Relaxed surfaces of Ca4GeSi3 (Pmm2)

Miller indices refer to the conventional cell with roughly a = 4.5 Å, b = 3.9 Å, c = 10.8 Å. A slab's termination, or an adsorbate's site, needn't be the most stable one. Unless it was free, the lattice is the bulk crystal's, which may come from another functional.

A (001) slab (Ca4GeSi3), relaxed in r2SCAN with the first 4 atoms held:
8
Lattice="3.9254 0 0 0 4.5482 0 0 0 23.324" pbc="T T F"
Si 1.963 0 9.761
Ca 0 2.274 10.483
Ca 1.963 0 12.872
Si 0 2.274 13.62
Ca 1.963 2.274 7.597
Ge 0 0 8.187
Si 1.963 2.274 15.099
Ca 0 0 15.752

A (001) slab (Ca4GeSi3), relaxed in r2SCAN with the first 4 atoms held:
8
Lattice="3.9254 0 0 0 4.5482 0 0 0 23.3484" pbc="T T F"
Si 1.963 2.274 9.726
Ca 0 0 10.452
Ca 1.963 2.274 12.865
Ge 0 0 13.566
Ca 1.963 0 7.584
Si 0 2.274 8.243
Si 1.963 0 15.133
Ca 0 2.274 15.758
